Relaxed structures from a DFT study of interstitial C at the coincidence interface of B20 CoSi(001) with bcc Ta(110)

They can include metastable forms and reference structures, such as a clean host or a free molecule. Learned potentials proposed many of the starting structures, and made any amorphous part.

A slab (CCo72Si72Ta60, net moment 0.3 μB), relaxed in r2SCAN with the first 39 atoms held:
205
Lattice="8.7644 0 0 -4.3822 13.1466 0 0 0 33.8" pbc="T T F"
Ta 6.814 1.23 13.277
Ta -1.591 9.248 13.339
Ta 3.39 11.872 13.288
Ta 4.036 1.223 13.378
Ta 3.067 3.836 13.383
Ta 2.211 6.533 13.435
Ta 4.35 9.303 13.417
Ta 0.177 3.867 13.487
Ta -0.606 6.578 13.462
Ta 0.454 11.748 13.495
Ta -2.513 11.923 13.483
Ta 1.081 1.313 13.595
Ta 1.364 9.167 13.582
Ta 6.048 3.891 13.677
Ta 5.11 6.6 13.748
Si 2.817 10.682 15.446
Co 3.883 13.135 15.395
Si 2.891 2.192 15.513
Si 7.485 2.252 15.464
Co -0.564 8.584 15.537
Si -1.36 10.786 15.483
Co -0.665 13.049 15.486
Co -0.596 4.449 15.643
Co 3.928 4.419 15.566
Co 3.657 8.494 15.574
Si -1.608 6.481 15.715
Si 2.978 6.429 15.796
Si -2.849 8.643 15.81
Si 1.626 13.064 15.751
Co 5.139 2.089 16.113
Si 1.641 4.307 16.11
Co 5.041 10.828 16.141
Si -2.804 13.02 16.169
Si 1.542 8.58 16.307
Co 0.722 10.879 16.324
Co 0.769 2.182 16.38
Si 5.997 4.259 16.387
Co 0.708 6.452 16.391
Co 5.092 6.525 16.558
Ta -0.846 2.618 6.53
Ta 2.088 2.629 6.533
Ta 5 2.623 6.531
Ta 1.207 5.245 6.548
Ta 0.322 7.849 6.54
Ta -2.589 7.856 6.545
Ta 3.244 7.857 6.549
Ta -3.473 10.48 6.513
Ta -0.552 10.478 6.516
Ta 2.38 10.5 6.518
Ta -4.353 13.118 6.504
Ta -1.419 13.131 6.51
Ta 1.496 13.141 6.501
Ta -1.716 5.246 6.554
Ta 4.13 5.241 6.558
Ta 1.063 1.302 8.744
Ta 6.898 1.306 8.749
Ta -2.45 11.814 8.743
Ta 0.468 11.802 8.738
Ta 3.978 1.3 8.765
Ta 0.182 3.928 8.794
Ta 3.11 3.935 8.812
Ta 6.023 3.94 8.811
Ta -0.698 6.549 8.825
Ta 2.227 6.555 8.811
Ta 5.152 6.55 8.819
Ta -1.571 9.176 8.78
Ta 1.354 9.173 8.77
Ta 4.276 9.166 8.78
Ta 3.396 11.804 8.752
Ta 1.461 13.112 11.041
Ta 0.066 0.011 11.067
Ta -0.854 2.618 11.086
Ta 2.064 2.586 11.112
Ta 5.007 2.639 11.148
Ta 1.202 5.245 11.127
Ta 3.253 7.87 11.148
Ta -3.452 10.501 11.089
Ta -0.535 10.509 11.072
Ta 2.36 10.469 11.108
Ta -1.434 13.108 11.076
Ta -1.72 5.216 11.205
Ta 4.151 5.276 11.195
Ta 6.152 7.824 11.152
Ta 0.334 7.883 11.151
Co 7.272 1.154 17.547
Co 2.925 1.188 17.607
Co -1.518 9.893 17.591
Co 2.903 9.936 17.632
Si 3.777 12.169 17.576
Si -0.595 3.414 17.744
Si 3.826 3.377 17.694
Si -0.619 7.779 17.745
Si -0.611 12.158 17.66
Co 2.901 5.479 17.781
Co -1.49 5.571 17.796
Si 3.768 7.793 17.814
Si 5.157 1.191 18.396
Si 5.133 9.977 18.427
Si 0.764 1.194 18.459
Si 0.743 9.972 18.481
Co -2.762 12.103 18.494
Co 1.661 12.1 18.532
Co 1.664 3.326 18.595
Co 6.013 3.327 18.583
Si 0.758 5.583 18.555
Si 5.144 5.581 18.624
Co 1.617 7.732 18.612
Co 6.028 7.735 18.663
Co -0.547 13.031 19.791
Co 3.817 13.033 19.773
Si 2.97 2.01 19.885
Si 7.338 2.01 19.869
Co 3.826 4.238 19.884
Co -0.545 4.253 19.888
Si 2.943 6.41 19.949
Co -0.568 8.676 19.862
Co 3.837 8.678 19.879
Si -1.445 10.8 19.854
Si 2.958 10.805 19.874
Si -1.419 6.42 19.97
Co 0.709 2.06 20.743
Co 5.1 2.066 20.749
Si 1.592 4.205 20.741
Si 5.978 4.199 20.745
Si 1.574 8.61 20.729
Co 0.703 10.851 20.735
Co 5.095 10.858 20.742
Si -2.793 12.982 20.664
Si 1.584 12.989 20.672
Co 0.718 6.459 20.807
Co 5.085 6.463 20.811
Si -2.803 8.618 20.751
Co 2.902 1.149 22.025
Co 7.286 1.149 22.022
Co -1.475 9.937 22.037
Co 2.901 9.933 22.026
Si -0.6 3.385 22.109
Si 3.779 3.387 22.109
Co -1.477 5.533 22.076
Co 2.901 5.535 22.078
Si -0.606 7.787 22.117
Si 3.775 7.788 22.116
Si -0.61 12.167 22.063
Si 3.775 12.168 22.063
Si 0.767 1.199 22.883
Si 5.142 1.203 22.885
Si 0.763 5.591 22.945
Si 5.153 5.584 22.936
Si 0.76 9.98 22.892
Si 5.147 9.981 22.892
Co -2.747 12.117 22.937
Co 1.629 12.12 22.932
Co 1.631 3.348 22.977
Co 6.013 3.344 22.98
Co 1.635 7.743 22.978
Co 6.024 7.73 22.987
Co 3.848 8.675 24.238
Co -0.559 13.046 24.218
Co 3.837 13.036 24.212
Si 2.942 2.035 24.3
Si 7.318 2.003 24.277
Co -0.552 4.268 24.267
Co 3.833 4.281 24.259
Si 2.959 6.432 24.319
Co -0.541 8.665 24.251
Si -1.439 10.805 24.294
Si 2.949 10.812 24.284
Si -1.422 6.411 24.361
Co 0.696 2.048 25.119
Co 5.062 2.056 25.131
Si 1.572 4.229 25.147
Si 5.958 4.211 25.147
Si -2.792 8.603 25.126
Si 1.587 8.627 25.11
Co 0.696 10.84 25.107
Co 5.083 10.828 25.116
Si -2.804 12.972 25.104
Si 1.561 12.973 25.09
Co 5.109 6.431 25.156
Co 0.707 6.467 25.185
Co 2.914 1.139 26.407
Co 7.289 1.088 26.393
Co 2.952 5.543 26.413
Co -1.438 9.91 26.402
Co 2.953 9.92 26.39
Co -1.41 5.419 26.525
Si -0.681 3.171 26.581
Si 3.752 3.371 26.675
Si -0.529 7.799 26.724
Si 3.857 7.79 26.67
Si -0.575 12.138 26.663
Si 3.813 12.117 26.669
Co 6.033 7.691 27.248
Co -2.763 12.062 27.232
Co 1.614 12.084 27.228
Si 0.771 1.075 27.284
Si 5.143 1.109 27.286
Co 1.541 3.299 27.28
Co 5.921 3.295 27.268
Si 5.138 5.529 27.324
Co 1.685 7.835 27.262
Si 5.19 9.901 27.285
Si 0.793 9.954 27.28
Si 1.011 5.787 27.492
C -0.106 4.431 27.75

A slab (CCo72Si72Ta60, net moment 0.4 μB), relaxed in r2SCAN with the first 39 atoms held:
205
Lattice="8.7644 0 0 -4.3822 13.1466 0 0 0 33.8" pbc="T T F"
Ta 6.814 1.23 13.277
Ta -1.591 9.248 13.339
Ta 3.39 11.872 13.288
Ta 4.036 1.223 13.378
Ta 3.067 3.836 13.383
Ta 2.211 6.533 13.435
Ta 4.35 9.303 13.417
Ta 0.177 3.867 13.487
Ta -0.606 6.578 13.462
Ta 0.454 11.748 13.495
Ta -2.513 11.923 13.483
Ta 1.081 1.313 13.595
Ta 1.364 9.167 13.582
Ta 6.048 3.891 13.677
Ta 5.11 6.6 13.748
Si 2.817 10.682 15.446
Co 3.883 13.135 15.395
Si 2.891 2.192 15.513
Si 7.485 2.252 15.464
Co -0.564 8.584 15.537
Si -1.36 10.786 15.483
Co -0.665 13.049 15.486
Co -0.596 4.449 15.643
Co 3.928 4.419 15.566
Co 3.657 8.494 15.574
Si -1.608 6.481 15.715
Si 2.978 6.429 15.796
Si -2.849 8.643 15.81
Si 1.626 13.064 15.751
Co 5.139 2.089 16.113
Si 1.641 4.307 16.11
Co 5.041 10.828 16.141
Si -2.804 13.02 16.169
Si 1.542 8.58 16.307
Co 0.722 10.879 16.324
Co 0.769 2.182 16.38
Si 5.997 4.259 16.387
Co 0.708 6.452 16.391
Co 5.092 6.525 16.558
C -1.569 9.169 6.184
Ta 5.93 7.56 6.444
Ta -0.298 10.783 6.4
Ta 5.923 0.033 6.49
Ta 2.934 0.101 6.506
Ta -0.836 2.585 6.537
Ta 5.006 2.619 6.545
Ta 2.088 2.662 6.542
Ta 1.173 5.222 6.529
Ta 4.085 5.192 6.548
Ta 3.127 7.812 6.522
Ta 0.185 7.889 6.522
Ta -3.332 10.444 6.499
Ta 2.505 10.543 6.489
Ta -4.314 13.143 6.491
Ta -1.679 5.127 6.554
Ta -1.569 9.175 8.648
Ta 4.278 9.139 8.734
Ta 1.358 9.197 8.722
Ta -2.407 11.83 8.732
Ta 3.451 11.805 8.74
Ta 1.082 1.304 8.766
Ta 3.99 1.313 8.802
Ta 6.912 1.299 8.777
Ta 0.169 3.926 8.815
Ta 3.1 3.939 8.844
Ta 6.018 3.924 8.848
Ta -0.737 6.536 8.813
Ta 2.175 6.553 8.8
Ta 0.534 11.853 8.782
Ta 5.091 6.496 8.862
Ta -0.529 10.5 11.048
Ta -0.847 2.612 11.102
Ta 2.061 2.587 11.126
Ta 1.191 5.258 11.135
Ta 6.149 7.837 11.129
Ta 0.317 7.896 11.125
Ta 3.239 7.878 11.136
Ta -3.434 10.486 11.063
Ta 2.374 10.464 11.097
Ta -4.303 13.143 11.074
Ta -1.424 13.1 11.083
Ta 1.474 13.104 11.055
Ta 5.009 2.638 11.165
Ta -1.729 5.223 11.214
Ta 4.142 5.283 11.21
Co 7.272 1.153 17.548
Co 2.925 1.188 17.606
Co -1.519 9.893 17.591
Co 2.904 9.937 17.632
Si 3.777 12.169 17.577
Si -0.595 3.413 17.743
Si 3.826 3.377 17.693
Si -0.619 7.779 17.744
Si -0.61 12.158 17.661
Co 2.901 5.479 17.78
Co -1.491 5.571 17.795
Si 3.768 7.794 17.814
Si 5.158 1.189 18.397
Si 5.133 9.98 18.428
Si 0.764 1.192 18.46
Si 0.743 9.974 18.482
Co -2.761 12.104 18.496
Co 1.662 12.099 18.534
Co 1.665 3.324 18.594
Co 6.014 3.324 18.582
Si 0.757 5.583 18.553
Si 5.144 5.581 18.623
Co 1.617 7.734 18.611
Co 6.027 7.738 18.662
Co -0.544 13.03 19.794
Co 3.818 13.032 19.776
Si 2.972 2.007 19.886
Si 7.339 2.008 19.871
Co 3.827 4.236 19.881
Co -0.545 4.252 19.885
Si 2.943 6.41 19.946
Co -0.569 8.679 19.861
Co 3.835 8.68 19.879
Si -1.445 10.803 19.858
Si 2.959 10.806 19.879
Si -1.42 6.422 19.965
Co 0.711 2.057 20.744
Si 1.593 4.203 20.737
Si 5.977 4.197 20.741
Si -2.805 8.624 20.75
Si 1.574 8.612 20.73
Co 0.704 10.852 20.74
Co 5.095 10.86 20.746
Si -2.793 12.981 20.669
Si 1.587 12.987 20.679
Co 5.102 2.063 20.753
Co 0.715 6.462 20.801
Co 5.083 6.466 20.808
Co 2.904 1.144 22.028
Co 7.288 1.149 22.028
Co -1.478 9.942 22.04
Co 2.899 9.935 22.033
Si -0.6 3.382 22.104
Si 3.781 3.383 22.106
Co -1.482 5.533 22.068
Co 2.903 5.533 22.07
Si -0.608 7.793 22.111
Si 3.77 7.79 22.117
Si -0.606 12.167 22.072
Si 3.776 12.17 22.073
Si 0.768 1.201 22.893
Si 5.151 1.201 22.894
Si 0.766 5.588 22.925
Si 5.148 5.587 22.93
Si 0.761 9.982 22.901
Si 5.142 9.985 22.901
Co -2.747 12.119 22.948
Co 1.635 12.117 22.946
Co 1.634 3.343 22.969
Co 6.018 3.343 22.972
Co 1.631 7.742 22.975
Co 6.016 7.742 22.978
Co -0.546 4.275 24.247
Co 3.836 4.273 24.249
Co -0.547 8.669 24.245
Co 3.835 8.67 24.244
Co -0.547 13.043 24.226
Co 3.836 13.042 24.229
Si 2.947 2.029 24.304
Si 7.33 2.029 24.305
Si -1.437 6.42 24.32
Si 2.944 6.42 24.32
Si -1.439 10.806 24.305
Si 2.943 10.806 24.303
Co 0.699 2.057 25.129
Co 5.081 2.056 25.129
Si 1.581 4.211 25.129
Si 5.963 4.211 25.131
Co 0.697 6.443 25.142
Co 5.079 6.443 25.142
Si -2.806 8.601 25.13
Si 1.577 8.601 25.128
Co 0.697 10.83 25.128
Co 5.079 10.83 25.129
Si -2.803 12.98 25.114
Si 1.579 12.979 25.114
Co 2.94 1.126 26.405
Co 7.322 1.126 26.406
Co -1.442 5.51 26.419
Co 2.939 5.51 26.418
Co -1.444 9.898 26.41
Co 2.938 9.898 26.409
Si -0.57 3.36 26.674
Si 3.812 3.36 26.674
Si -0.573 7.75 26.678
Si 3.809 7.75 26.678
Si -0.571 12.13 26.671
Si 3.811 12.13 26.67
Co -2.765 12.071 27.244
Co 1.618 12.071 27.244
Si 0.798 1.129 27.291
Si 5.18 1.128 27.291
Co 1.618 3.301 27.25
Co 6 3.3 27.251
Si 0.798 5.511 27.302
Si 5.18 5.511 27.302
Co 1.615 7.689 27.253
Co 5.997 7.689 27.254
Si 0.796 9.9 27.294
Si 5.178 9.899 27.294

A slab (CCo72Si72Ta60, net moment 1 μB), relaxed in r2SCAN with the first 39 atoms held:
205
Lattice="8.7644 0 0 -4.3822 13.1466 0 0 0 33.8" pbc="T T F"
Ta 6.814 1.23 13.277
Ta -1.591 9.248 13.339
Ta 3.39 11.872 13.288
Ta 4.036 1.223 13.378
Ta 3.067 3.836 13.383
Ta 2.211 6.533 13.435
Ta 4.35 9.303 13.417
Ta 0.177 3.867 13.487
Ta -0.606 6.578 13.462
Ta 0.454 11.748 13.495
Ta -2.513 11.923 13.483
Ta 1.081 1.313 13.595
Ta 1.364 9.167 13.582
Ta 6.048 3.891 13.677
Ta 5.11 6.6 13.748
Si 2.817 10.682 15.446
Co 3.883 13.135 15.395
Si 2.891 2.192 15.513
Si 7.485 2.252 15.464
Co -0.564 8.584 15.537
Si -1.36 10.786 15.483
Co -0.665 13.049 15.486
Co -0.596 4.449 15.643
Co 3.928 4.419 15.566
Co 3.657 8.494 15.574
Si -1.608 6.481 15.715
Si 2.978 6.429 15.796
Si -2.849 8.643 15.81
Si 1.626 13.064 15.751
Co 5.139 2.089 16.113
Si 1.641 4.307 16.11
Co 5.041 10.828 16.141
Si -2.804 13.02 16.169
Si 1.542 8.58 16.307
Co 0.722 10.879 16.324
Co 0.769 2.182 16.38
Si 5.997 4.259 16.387
Co 0.708 6.452 16.391
Co 5.092 6.525 16.558
Ta -0.846 2.618 6.53
Ta 2.088 2.629 6.533
Ta 5 2.623 6.531
Ta 1.207 5.245 6.548
Ta 0.322 7.849 6.54
Ta -2.589 7.856 6.545
Ta 3.244 7.857 6.549
Ta -3.473 10.48 6.512
Ta -0.552 10.478 6.516
Ta 2.38 10.5 6.518
Ta -4.352 13.118 6.504
Ta -1.419 13.131 6.51
Ta 1.497 13.141 6.501
Ta -1.716 5.246 6.554
Ta 4.13 5.24 6.558
Ta 1.063 1.302 8.744
Ta 6.898 1.306 8.749
Ta -2.45 11.814 8.743
Ta 0.468 11.802 8.738
Ta 3.978 1.299 8.765
Ta 0.182 3.928 8.794
Ta 3.11 3.935 8.812
Ta 6.023 3.94 8.811
Ta -0.698 6.549 8.825
Ta 2.227 6.555 8.811
Ta 5.152 6.55 8.82
Ta -1.571 9.176 8.78
Ta 1.354 9.173 8.77
Ta 4.276 9.166 8.78
Ta 3.396 11.804 8.752
Ta 1.461 13.112 11.041
Ta 0.066 0.011 11.067
Ta -0.854 2.618 11.086
Ta 2.064 2.586 11.112
Ta 5.007 2.639 11.148
Ta 1.202 5.245 11.127
Ta 3.254 7.87 11.148
Ta -3.452 10.501 11.089
Ta -0.535 10.509 11.072
Ta 2.36 10.469 11.108
Ta -1.434 13.107 11.076
Ta -1.719 5.216 11.205
Ta 4.151 5.276 11.195
Ta 6.152 7.824 11.152
Ta 0.334 7.882 11.151
Co 7.272 1.155 17.547
Co 2.926 1.189 17.606
Co -1.519 9.892 17.591
Co 2.903 9.936 17.632
Si 3.776 12.169 17.575
Si -0.594 3.415 17.743
Si 3.827 3.378 17.694
Si -0.62 7.778 17.745
Si -0.611 12.158 17.659
Co 2.902 5.48 17.782
Co -1.491 5.571 17.796
Si 3.768 7.794 17.815
Si 5.159 1.191 18.395
Si 5.132 9.976 18.427
Si 0.765 1.193 18.458
Si 0.742 9.972 18.481
Co -2.762 12.102 18.493
Co 1.661 12.099 18.531
Co 1.666 3.327 18.594
Co 6.014 3.327 18.583
Si 0.758 5.584 18.554
Si 5.144 5.583 18.626
Co 1.617 7.733 18.613
Co 6.026 7.736 18.664
Co -0.545 13.03 19.789
Co 3.818 13.031 19.771
Si 2.973 2.01 19.883
Si 7.34 2.009 19.866
Co 3.827 4.24 19.884
Co -0.544 4.254 19.887
Co -0.571 8.675 19.864
Co 3.833 8.677 19.883
Si -1.447 10.8 19.854
Si 2.957 10.804 19.875
Si -1.422 6.42 19.97
Si 2.944 6.411 19.952
Co 0.713 2.061 20.738
Co 5.102 2.066 20.748
Si 1.597 4.207 20.739
Si 5.977 4.199 20.745
Si 1.572 8.611 20.731
Co 0.701 10.849 20.732
Co 5.094 10.857 20.741
Si -2.792 12.981 20.662
Si 1.586 12.988 20.672
Co 0.716 6.46 20.805
Co 5.085 6.463 20.821
Si -2.808 8.619 20.753
Co 2.908 1.147 22.02
Co 7.29 1.152 22.018
Co -1.482 9.939 22.036
Co 2.902 9.934 22.029
Si -0.598 3.382 22.099
Si 3.787 3.386 22.11
Co -1.484 5.532 22.079
Co 2.911 5.535 22.083
Si -0.614 7.787 22.114
Si 3.766 7.788 22.123
Si -0.608 12.167 22.061
Si 3.776 12.172 22.059
Si 0.773 1.201 22.878
Si 5.153 1.199 22.884
Si 0.77 5.59 22.927
Si 0.754 9.98 22.891
Si 5.137 9.983 22.896
Co -2.748 12.117 22.935
Co 1.63 12.115 22.928
Co 1.64 3.346 22.97
Co 6.019 3.343 22.979
Si 5.151 5.584 22.959
Co 1.629 7.743 22.981
Co 6.007 7.731 22.997
Co -0.532 4.27 24.241
Co -0.56 8.666 24.244
Co -0.541 13.039 24.216
Co 3.842 13.042 24.211
Si 2.958 2.027 24.296
Si 7.342 2.026 24.289
Co 3.848 4.271 24.274
Si -1.437 6.409 24.33
Si 2.95 6.418 24.331
Co 3.825 8.672 24.263
Si -1.439 10.81 24.297
Si 2.947 10.823 24.273
Co 5.089 2.047 25.124
Co 0.715 2.051 25.107
Si 1.585 4.204 25.13
Co 0.699 6.447 25.149
Si -2.797 8.621 25.11
Si 1.55 8.615 25.117
Co 0.692 10.833 25.127
Co 5.083 10.85 25.113
Si -2.799 12.984 25.097
Si 1.585 12.97 25.095
Si 5.972 4.194 25.152
Co 5.098 6.419 25.246
Co 2.947 1.116 26.394
Co 7.325 1.117 26.38
Co -1.387 5.472 26.42
Co -1.454 9.898 26.417
Co 2.89 9.975 26.394
Co 2.912 5.528 26.454
Si 3.761 8.001 26.551
Si -0.525 3.312 26.66
Si 3.845 3.316 26.699
Si -0.59 7.751 26.677
Si -0.569 12.127 26.675
Si 3.823 12.157 26.671
Co 1.643 3.292 27.246
Co 1.582 7.702 27.244
Co 5.977 7.724 27.236
Co -2.757 12.105 27.236
Co 1.618 12.078 27.24
Si 0.801 1.139 27.281
Si 5.165 1.086 27.276
Co 6.052 3.178 27.264
Si 0.78 5.492 27.311
C 4.385 6.497 27.311
Si 0.77 9.929 27.31
Si 5.172 9.986 27.302
Si 5.586 5.253 27.681

A slab (Co72Si72Ta60, net moment 0.4 μB), relaxed in r2SCAN with the first 39 atoms held:
204
Lattice="8.7644 0 0 -4.3822 13.1466 0 0 0 33.8" pbc="T T F"
Ta 6.814 1.23 13.277
Ta -1.591 9.248 13.339
Ta 3.39 11.872 13.288
Ta 4.036 1.223 13.378
Ta 3.067 3.836 13.383
Ta 2.211 6.533 13.435
Ta 4.35 9.303 13.417
Ta 0.177 3.867 13.487
Ta -0.606 6.578 13.462
Ta 0.454 11.748 13.495
Ta -2.513 11.923 13.483
Ta 1.081 1.313 13.595
Ta 1.364 9.167 13.582
Ta 6.048 3.891 13.677
Ta 5.11 6.6 13.748
Si 2.817 10.682 15.446
Co 3.883 13.135 15.395
Si 2.891 2.192 15.513
Si 7.485 2.252 15.464
Co -0.564 8.584 15.537
Si -1.36 10.786 15.483
Co -0.665 13.049 15.486
Co -0.596 4.449 15.643
Co 3.928 4.419 15.566
Co 3.657 8.494 15.574
Si -1.608 6.481 15.715
Si 2.978 6.429 15.796
Si -2.849 8.643 15.81
Si 1.626 13.064 15.751
Co 5.139 2.089 16.113
Si 1.641 4.307 16.11
Co 5.041 10.828 16.141
Si -2.804 13.02 16.169
Si 1.542 8.58 16.307
Co 0.722 10.879 16.324
Co 0.769 2.182 16.38
Si 5.997 4.259 16.387
Co 0.708 6.452 16.391
Co 5.092 6.525 16.558
Ta -0.846 2.618 6.53
Ta 2.088 2.63 6.532
Ta 4.999 2.623 6.53
Ta 1.206 5.244 6.547
Ta 0.324 7.849 6.539
Ta -2.588 7.856 6.545
Ta 3.245 7.856 6.548
Ta -3.472 10.48 6.512
Ta -0.551 10.476 6.516
Ta 2.381 10.5 6.516
Ta -4.352 13.118 6.503
Ta -1.419 13.131 6.509
Ta 1.496 13.142 6.5
Ta -1.716 5.246 6.554
Ta 4.131 5.241 6.557
Ta 1.063 1.303 8.742
Ta 6.898 1.306 8.748
Ta -2.451 11.814 8.742
Ta 0.468 11.802 8.738
Ta 3.978 1.299 8.763
Ta 0.182 3.928 8.794
Ta 3.11 3.935 8.812
Ta 6.023 3.94 8.811
Ta -0.697 6.549 8.825
Ta 2.228 6.555 8.81
Ta 5.153 6.55 8.82
Ta -1.571 9.176 8.78
Ta 1.355 9.173 8.769
Ta 4.276 9.165 8.779
Ta 3.396 11.804 8.751
Ta 1.461 13.112 11.04
Ta 0.066 0.011 11.066
Ta -0.854 2.618 11.086
Ta 2.064 2.586 11.111
Ta 5.006 2.639 11.147
Ta 1.203 5.245 11.127
Ta 3.253 7.87 11.147
Ta -3.452 10.501 11.089
Ta -0.535 10.509 11.071
Ta 2.36 10.47 11.107
Ta -1.434 13.107 11.075
Ta -1.72 5.216 11.206
Ta 4.151 5.276 11.195
Ta 6.152 7.824 11.152
Ta 0.335 7.883 11.15
Co 7.271 1.153 17.548
Co 2.924 1.188 17.607
Co -1.519 9.894 17.591
Co 2.903 9.938 17.632
Si 3.777 12.169 17.577
Si -0.596 3.413 17.743
Si 3.826 3.377 17.693
Si -0.619 7.78 17.744
Si -0.611 12.158 17.661
Co 2.899 5.479 17.78
Co -1.491 5.571 17.795
Si 3.768 7.795 17.814
Si 5.158 1.19 18.397
Si 5.132 9.98 18.428
Si 0.764 1.192 18.46
Si 0.743 9.974 18.483
Co -2.762 12.104 18.497
Co 1.661 12.1 18.534
Co 1.665 3.324 18.595
Co 6.013 3.325 18.583
Si 0.756 5.584 18.554
Si 5.144 5.582 18.623
Co 1.616 7.734 18.612
Co 6.026 7.738 18.662
Co -0.545 13.031 19.794
Co 3.817 13.032 19.776
Si 2.971 2.008 19.886
Si 7.338 2.009 19.871
Co 3.826 4.238 19.881
Co -0.545 4.252 19.885
Si 2.942 6.411 19.946
Co -0.569 8.68 19.861
Co 3.834 8.681 19.879
Si -1.445 10.804 19.858
Si 2.957 10.807 19.878
Si -1.421 6.423 19.966
Co 0.71 2.058 20.744
Si 1.592 4.204 20.738
Si 5.976 4.198 20.741
Si -2.806 8.625 20.75
Si 1.573 8.613 20.73
Co 0.703 10.853 20.74
Co 5.094 10.861 20.747
Si -2.794 12.982 20.669
Si 1.586 12.988 20.679
Co 5.101 2.064 20.753
Co 0.714 6.463 20.802
Co 5.082 6.467 20.808
Co 2.903 1.145 22.028
Co 7.288 1.15 22.028
Co -1.479 9.943 22.04
Co 2.898 9.936 22.033
Si -0.601 3.383 22.104
Si 3.78 3.384 22.106
Co -1.483 5.534 22.068
Co 2.902 5.534 22.07
Si -0.609 7.794 22.111
Si 3.769 7.791 22.117
Si -0.607 12.168 22.072
Si 3.775 12.171 22.074
Si 0.767 1.202 22.893
Si 5.15 1.202 22.895
Si 0.765 5.589 22.926
Si 5.147 5.588 22.93
Si 0.759 9.983 22.901
Si 5.141 9.986 22.901
Co -2.749 12.12 22.948
Co 1.633 12.118 22.946
Co 1.632 3.344 22.969
Co 6.017 3.344 22.972
Co 1.63 7.743 22.976
Co 6.015 7.743 22.978
Co -0.547 4.276 24.247
Co 3.835 4.274 24.25
Co -0.548 8.67 24.245
Co 3.834 8.671 24.245
Co -0.548 13.044 24.226
Co 3.835 13.043 24.229
Si 2.946 2.03 24.304
Si 7.329 2.029 24.305
Si -1.438 6.421 24.321
Si 2.943 6.421 24.32
Si -1.44 10.807 24.305
Si 2.942 10.808 24.303
Co 0.697 2.058 25.129
Co 5.079 2.057 25.129
Si 1.579 4.212 25.129
Si 5.962 4.212 25.131
Co 0.696 6.444 25.142
Co 5.078 6.444 25.143
Si -2.807 8.603 25.13
Si 1.575 8.602 25.128
Co 0.695 10.831 25.128
Co 5.078 10.831 25.129
Si -2.805 12.981 25.114
Si 1.578 12.98 25.114
Co 2.938 1.127 26.406
Co 7.321 1.127 26.406
Co -1.444 5.511 26.419
Co 2.938 5.511 26.418
Co -1.446 9.899 26.41
Co 2.936 9.899 26.409
Si -0.572 3.362 26.674
Si 3.81 3.362 26.674
Si -0.575 7.752 26.678
Si 3.807 7.752 26.677
Si -0.572 12.132 26.671
Si 3.81 12.132 26.669
Co -2.767 12.072 27.244
Co 1.616 12.072 27.244
Si 0.796 1.13 27.291
Si 5.179 1.13 27.291
Co 1.616 3.302 27.251
Co 5.998 3.302 27.251
Si 0.796 5.512 27.302
Si 5.178 5.512 27.302
Co 1.613 7.691 27.253
Co 5.995 7.69 27.254
Si 0.794 9.901 27.294
Si 5.176 9.901 27.294
